Relaxed structures from a DFT study of an O vacancy near the interface of SiO2 on Si3N4

They can include metastable forms and reference structures, such as a clean host or a free molecule. Learned potentials proposed many of the starting structures, and made any amorphous part.

A periodic cell (H22N162O149Si194), relaxed in HSE06:
527
Lattice="11.3 11.3 0 -11.3 11.3 0 0.0291 0.0511 25.4063" pbc="T T T"
O -5.01 10.146 0.139
O 6.293 10.158 0.146
Si -4.439 8.63 0.247
N 1.791 6.478 0.346
Si 6.843 8.636 0.252
Si -8.108 9.712 0.306
Si 3.21 9.736 0.317
O -0.801 10.592 0.337
O 10.485 10.555 0.318
N 1.772 17.756 0.332
N -0.629 19.101 0.349
O -2.289 5.899 0.358
N -0.585 7.873 0.437
Si -1.666 2.256 0.693
Si -1.68 13.54 0.696
O 4.993 5.914 0.767
N -7.12 8.362 0.815
N 4.189 8.37 0.81
O 4.998 17.221 0.791
O -0.216 2.951 0.948
N 1.673 9.27 0.887
O -0.219 14.216 0.926
N 1.646 20.538 0.859
Si 1.156 2.028 1.058
N -7.545 11.133 1.083
N 3.77 11.15 1.102
Si 1.159 13.308 1.064
Si -5.152 16.132 1.107
Si 6.127 16.097 1.082
N -2.999 3.098 1.296
Si 3.486 3.844 1.32
Si -5.809 10.911 1.28
Si 5.501 10.918 1.294
N -2.995 14.4 1.314
Si 3.47 15.134 1.338
Si -1.402 17.809 1.267
Si -1.293 6.618 1.409
N -5.044 12.339 1.614
N 6.264 12.343 1.628
O 2.553 13.839 1.692
O -8.739 13.852 1.671
N -6.199 14.827 1.712
N 5.082 14.821 1.738
N -4.683 7.966 1.83
N 6.607 7.958 1.829
N -2.049 12.165 1.833
N 9.262 12.17 1.814
Si -0.686 11.128 1.896
Si 10.614 11.118 1.868
N -0.153 16.772 1.948
Si 1.471 17.418 1.946
N -0.096 5.513 2.006
Si 1.524 6.138 1.968
Si -3.535 12.894 2.084
Si 7.775 12.9 2.076
N 0.675 0.877 2.202
N 0.675 12.175 2.223
N 2.718 4.969 2.335
N 2.678 16.264 2.33
N -4.188 5.284 2.426
Si -6.279 8.416 2.374
Si 5.018 8.418 2.378
N -4.187 16.587 2.462
Si 1.3 9.195 2.582
Si 1.284 20.475 2.56
Si -5.793 13.459 2.714
Si 5.517 13.462 2.732
Si -3.264 3.897 2.805
N -6.111 10.058 2.797
N 5.199 10.055 2.806
Si -3.277 15.185 2.828
N -2.17 18.389 2.838
N -0.336 21.056 2.836
N -2.155 7.109 2.895
N -0.323 9.769 2.862
Si -7.564 11.015 2.876
Si 3.752 11.022 2.895
H -1.043 20.328 2.875
Si -3.911 6.925 2.95
H -1.032 9.051 2.95
Si -3.914 18.235 2.958
N 1.473 7.545 3.081
N 1.446 18.825 3.059
N -4.242 13.839 3.419
N 7.078 13.849 3.414
Si -0.343 15.904 3.427
Si -0.321 4.619 3.457
H 3.614 6.886 3.478
N -8.936 10.168 3.499
N 2.38 10.182 3.52
H 3.606 18.191 3.462
N -7.008 12.566 3.618
N 4.307 12.566 3.64
N 0.873 3.42 3.731
N -1.81 3.849 3.741
N -6.909 7.484 3.685
N 4.397 7.484 3.69
N 0.858 14.718 3.733
Si 0.703 1.687 3.816
Si 2.377 4.235 3.841
Si 0.702 12.988 3.83
N -1.82 15.129 3.75
Si 2.359 15.536 3.844
H -1.571 1.883 4.098
H -1.569 13.189 4.12
N -0.84 1.278 4.436
N -0.842 12.571 4.446
Si -1.652 6.716 4.53
Si -1.656 18.015 4.481
N -0.145 5.996 4.643
N -4.486 7.376 4.574
N 6.819 7.391 4.579
N -0.153 17.284 4.602
N 2.407 5.659 4.728
Si 1.34 6.915 4.724
N 2.402 16.961 4.728
Si 1.328 18.207 4.708
N -9.346 12.431 4.888
N 1.954 12.438 4.904
N 3.426 3.519 4.987
N 3.415 14.82 4.986
N -2.872 5.554 5.107
Si -9.418 10.706 5.086
Si 1.887 10.714 5.104
Si -7.784 13.155 5.096
Si 3.517 13.159 5.106
N -2.869 16.858 5.091
Si -6.068 7.198 5.152
Si 5.239 7.204 5.158
H -3.88 13.762 5.205
H 7.418 13.758 5.2
Si -2.275 4.023 5.458
Si -2.273 15.331 5.463
N 0.321 10.407 5.677
N 0.316 21.708 5.664
N -2.046 7.776 5.841
Si -1.022 11.602 5.781
Si 10.278 11.607 5.77
N -2.03 19.081 5.807
Si -3.525 6.847 5.915
Si -3.509 18.152 5.907
Si 3.305 4.982 5.954
N 4.865 5.659 6.011
N -3.236 14.016 5.963
N 8.061 14.01 5.959
Si 3.299 16.282 5.954
N 4.86 16.956 6.012
N 1.858 7.69 6.212
N -8.239 10.134 6.228
N 3.066 10.137 6.243
N 1.845 18.986 6.2
N -2.385 10.676 6.273
N 8.916 10.681 6.263
H -0.467 5.014 6.373
H -5.757 10.661 6.417
H 5.546 10.665 6.424
H -0.474 16.332 6.38
N -6.248 8.267 6.546
N 5.06 8.268 6.552
N -1.138 4.312 6.659
N -7.131 12.825 6.674
N 4.171 12.831 6.683
N -1.144 15.631 6.669
Si -7.957 8.514 6.785
Si 3.352 8.518 6.797
Si -2.014 9.079 6.891
Si -2.005 20.38 6.867
Si -7.031 11.123 6.962
Si 4.274 11.128 6.971
N -0.574 0.848 7.308
N -0.576 12.145 7.319
N 2.283 5.163 7.369
N -4.308 6.551 7.389
Si 0.347 10.634 7.383
N 2.277 16.462 7.367
Si -5.506 16.567 7.421
Si 5.785 16.567 7.425
N -4.295 17.849 7.381
Si 0.348 21.935 7.37
Si -3.834 13.786 7.55
Si 7.466 13.785 7.549
N -5.241 14.837 7.642
N 6.059 14.839 7.648
Si 1.833 6.786 7.741
N -3.616 9.157 7.732
N 7.696 9.152 7.719
Si -3.327 10.89 7.744
Si 7.979 10.888 7.739
Si 1.823 18.084 7.732
Si -4.984 8.131 7.843
Si 6.329 8.128 7.841
N -0.549 9.277 7.95
N -4.509 12.166 7.909
N 6.794 12.164 7.912
N -0.545 20.577 7.937
N -9.674 11.504 8.132
N 1.625 11.505 8.14
Si -6.627 13.84 8.077
Si 4.673 13.843 8.085
Si -1.05 3.793 8.246
N 0.584 3.154 8.266
N 3.167 7.686 8.325
N 0.581 14.455 8.268
Si -1.051 15.096 8.25
N 3.158 18.985 8.316
Si 0.528 1.49 8.402
Si 0.527 12.791 8.41
N -2.374 2.711 8.503
N -2.374 14.012 8.505
Si 1.956 4.059 8.626
Si 1.955 15.36 8.628
N -7.093 10.84 8.689
N 4.21 10.842 8.698
N 4.911 5.541 8.84
N 4.898 16.841 8.843
N 0.586 6.945 8.938
N -8.035 14.383 8.873
N 3.263 14.383 8.88
N 0.579 18.244 8.933
N -2.429 11.158 9.183
N 8.875 11.156 9.179
Si -5.644 11.665 9.225
Si 5.661 11.667 9.23
Si 0.238 8.598 9.296
Si 0.235 19.899 9.289
Si 4.305 7.012 9.433
Si -8.713 10.966 9.423
Si 2.589 10.968 9.43
Si 4.292 18.315 9.433
N -5.689 8.146 9.456
N 5.625 8.142 9.454
N -1.078 4.855 9.592
Si -1.893 12.752 9.576
Si 9.408 12.752 9.573
N -1.08 16.155 9.598
H -6.018 16.281 9.598
H 5.273 16.286 9.602
N -6.21 13.153 9.698
N 5.092 13.154 9.704
N 1.689 9.545 9.859
N 1.687 20.845 9.854
N -0.213 1.26 9.961
N -0.214 12.562 9.969
H -1.92 4.821 10.144
N 1.711 4.828 10.159
Si 0.25 5.737 10.202
H -1.916 16.108 10.16
N 1.71 16.131 10.159
Si 0.248 17.039 10.201
N -4.838 10.647 10.29
N 6.469 10.645 10.288
Si -7.738 13.593 10.407
Si 3.562 13.593 10.413
Si -3.253 11.18 10.673
Si 8.053 11.175 10.67
N -8.895 12.291 10.657
N 2.405 12.291 10.664
Si -5.43 9.136 10.837
Si 5.877 9.133 10.834
N -0.393 8.675 10.889
N -0.395 19.977 10.882
N 3.869 6.489 11.025
H -2.497 7.032 11.043
N -2.858 12.875 10.972
N 8.442 12.871 10.97
N 3.865 17.792 11.028
H -2.499 18.334 11.037
Si 2.931 5.02 11.342
Si 2.929 16.321 11.345
Si 0.651 0.855 11.362
Si 0.65 12.155 11.37
Si 1.175 9.207 11.458
Si 1.173 20.508 11.453
N -7.63 14.773 11.703
N 3.668 14.773 11.708
N -0.125 6.25 11.839
Si -1.323 7.533 11.769
N -0.127 17.552 11.837
Si -1.325 18.835 11.763
O -4.245 8.745 11.912
O 7.06 8.743 11.912
N -6.821 9.168 11.91
N 4.483 9.164 11.903
N -2.592 10.759 12.225
N 8.713 10.756 12.224
Si -7.532 7.635 12.312
Si 3.772 7.633 12.308
N -10.349 10.673 12.264
N 0.95 10.671 12.269
N 2.046 8.014 12.393
N 2.041 19.314 12.39
Si -2.215 12.471 12.483
Si 9.086 12.469 12.48
N -0.509 1.591 12.586
N -0.51 12.89 12.596
O 2.242 5.419 12.772
O 2.237 16.717 12.773
Si 1.162 6.617 12.931
O -5.695 16.034 12.935
O 5.597 16.038 12.947
Si 1.158 17.917 12.928
Si -3.856 9.937 12.994
Si 7.449 9.935 12.993
N -5.205 11.061 13.024
N 6.099 11.06 13.021
Si -6.775 14.832 13.249
N -1.685 8.163 13.319
Si -6.677 10.239 13.31
Si 4.627 10.236 13.302
Si 4.521 14.83 13.256
N -1.687 19.464 13.313
H -1.116 8.978 13.518
O -8.027 11.116 13.505
O 3.277 11.112 13.498
H -1.118 20.279 13.513
O -5.896 13.537 13.584
O 5.408 13.538 13.59
N 4.665 7.053 13.744
O -3.261 12.948 13.655
O 8.043 12.942 13.657
N -6.639 7.058 13.752
Si -9.588 10.746 13.783
Si 1.718 10.741 13.784
Si -5.289 5.965 13.918
O -3.842 6.755 13.893
Si -4.788 12.447 13.943
Si 6.514 12.444 13.944
Si -5.286 17.259 13.911
O -3.839 18.048 13.887
Si 0.12 1.883 14.126
Si 0.112 13.172 14.142
O 1.174 3.095 14.201
O 1.142 14.403 14.245
O 0.85 6.889 14.511
Si -2.884 7.944 14.519
O 0.846 18.187 14.508
Si -2.883 19.238 14.514
O 3.594 3.734 14.605
N -3.724 9.446 14.644
N 7.578 9.44 14.643
O -10.353 11.876 14.607
O 0.963 11.877 14.608
O 3.582 15.024 14.609
O 1.525 9.429 14.675
O 1.519 20.73 14.667
N 4.861 9.548 14.887
N -6.439 9.554 14.898
O -1.046 2.14 15.19
Si -6.773 7.927 15.242
Si 4.532 7.921 15.232
O -1.067 13.379 15.205
O -5.096 5.173 15.329
O -5.099 16.464 15.321
Si 2.24 3.302 15.418
Si 2.237 14.594 15.439
Si 1.539 19.328 15.449
Si 1.547 8.025 15.456
O -4.894 11.838 15.458
O 6.405 11.83 15.457
Si -5.001 10.201 15.629
Si 6.296 10.193 15.624
O 3.066 7.63 15.82
O 3.057 18.939 15.824
O -2.182 7.771 15.961
O -2.176 19.054 15.952
O -5.662 7.41 16.331
O 5.649 7.407 16.317
O -8.881 13.192 16.252
O 2.43 13.179 16.259
O 1.534 4.386 16.451
O 1.55 15.675 16.489
Si -4.96 5.983 16.718
Si -4.96 17.277 16.708
Si -1.051 1.996 16.791
Si -1.045 13.255 16.808
O -0.784 17.096 16.842
O -0.786 5.827 16.863
O 0.852 8.244 16.889
O 0.83 19.551 16.873
O -5.115 9.99 17.245
O 6.164 9.97 17.237
O -2.515 12.808 17.229
O 8.761 12.856 17.164
Si -1.992 18.091 17.233
O 0.097 0.982 17.28
O -3.471 6.121 17.343
Si -1.997 6.818 17.251
O 0.113 12.251 17.288
O -3.469 17.403 17.329
Si 0.219 4.681 17.4
Si -9.598 12.21 17.38
Si 1.718 12.192 17.387
Si 0.214 15.96 17.412
O -0.72 3.386 17.5
O -9.326 10.587 17.485
O 2.004 10.572 17.497
O -0.713 14.656 17.492
O -5.826 16.449 17.749
O 5.485 16.435 17.751
Si 1.261 9.246 18.111
Si 1.227 20.56 18.092
O -6.606 14.108 18.384
O 4.704 14.097 18.385
Si 7.986 13.092 18.55
Si -5.437 10.787 18.627
Si 5.856 10.768 18.622
Si -3.31 13.111 18.59
O -4.013 14.569 18.558
O 7.291 14.554 18.598
O -1.651 7.556 18.667
O 6.856 11.999 18.708
O -9.015 12.875 18.739
O 2.29 12.869 18.744
Si -5.486 15.225 18.73
Si 5.819 15.218 18.742
O -1.634 18.817 18.65
O -0.198 21.001 18.728
O -0.16 9.695 18.754
O -6.895 11.474 18.755
O 4.405 11.466 18.776
O -4.443 12.02 18.753
O 0.614 5.077 18.9
O 0.552 16.36 18.925
Si -7.451 12.95 19.138
Si 3.853 12.946 19.143
O 2.154 8.39 19.192
O 2.104 19.704 19.182
Si -1.311 20.147 19.539
Si -1.307 8.881 19.56
O 9.061 12.8 19.709
O -2.711 9.636 19.799
O 8.574 9.576 19.777
O -2.269 12.893 19.797
O 6.056 9.833 19.937
O -5.239 9.858 19.945
O -5.528 15.924 20.176
O 5.755 15.935 20.181
O 3.844 17.871 20.207
O 3.924 6.607 20.31
Si 0.776 4.973 20.5
Si 2.556 7.484 20.5
Si 0.735 16.269 20.524
Si 2.511 18.775 20.467
O 1.89 3.827 20.731
O -7.35 13.406 20.682
O 3.943 13.422 20.681
O 1.844 15.113 20.742
O 1.363 6.442 20.911
Si 7.388 9.831 20.866
Si -3.91 9.882 20.88
O 1.322 17.744 20.91
O -0.683 20.045 21.044
Si 4.92 5.605 21.134
O -0.69 8.789 21.07
Si 4.848 16.924 21.081
Si 8.98 12.29 21.241
O -0.61 4.551 21.287
Si -2.342 12.359 21.322
O -0.632 15.87 21.354
Si 3.174 3.246 21.522
O 7.682 11.318 21.501
O -3.634 11.363 21.538
Si 3.145 14.549 21.516
O 10.252 11.364 21.598
O 2.868 8.498 21.732
O -1.075 11.413 21.662
O 2.875 19.763 21.709
O -2.321 2.411 22.025
O 4.053 4.528 21.987
O 5.953 6.432 22.044
O -5.502 6.554 21.973
O -4.02 8.732 22.021
O 7.296 8.691 22.014
O 4.004 15.851 21.961
O -2.343 13.769 22.143
Si -0.465 21.257 22.13
Si -0.473 9.998 22.161
Si -1.244 3.558 22.449
O -10.191 10.26 22.377
O 1.105 10.299 22.397
Si -1.236 14.904 22.555
O -8.624 13.767 22.821
O 2.678 13.754 22.817
Si -4.487 7.419 22.875
Si 6.903 7.392 22.933
O -0.006 2.687 22.992
Si -9.121 9.198 22.958
Si 2.174 9.235 22.978
O -0.007 13.981 23.034
O -3.214 6.493 23.28
O -1.183 9.477 23.511
O -3.058 17.92 23.458
O -1.204 20.77 23.479
Si 1.415 2.946 23.675
O -1.971 4.338 23.672
O 1.454 4.626 23.739
Si 1.428 14.227 23.691
O 1.471 15.906 23.741
O 1.268 8.166 23.8
O -1.845 15.732 23.826
O 1.265 19.43 23.77
O 3.669 6.553 24.001
O 3.676 17.842 24.014
O -8.094 9.812 24.062
O 3.209 9.848 24.076
Si -2.969 5.364 24.43
N -5.191 7.79 24.395
N 6.103 7.802 24.392
Si 2.534 5.512 24.579
Si 2.545 16.795 24.582
H -1.755 1.835 24.723
H -1.805 13.121 24.729
Si -2.749 16.826 24.659
O 1.5 1.895 24.905
O 1.533 13.173 24.917
O -4.376 4.763 25.02
Si -6.595 7.165 25.137
Si 4.702 7.172 25.125
Si -1.348 9.275 25.099
O -4.207 16.225 25.142
Si -1.366 20.548 25.065
O 3.345 4.243 25.18
O 3.355 15.531 25.194
Si 1.07 7.998 25.389
O -2.864 8.894 25.373
O 8.421 8.877 25.381
Si 1.043 19.263 25.356
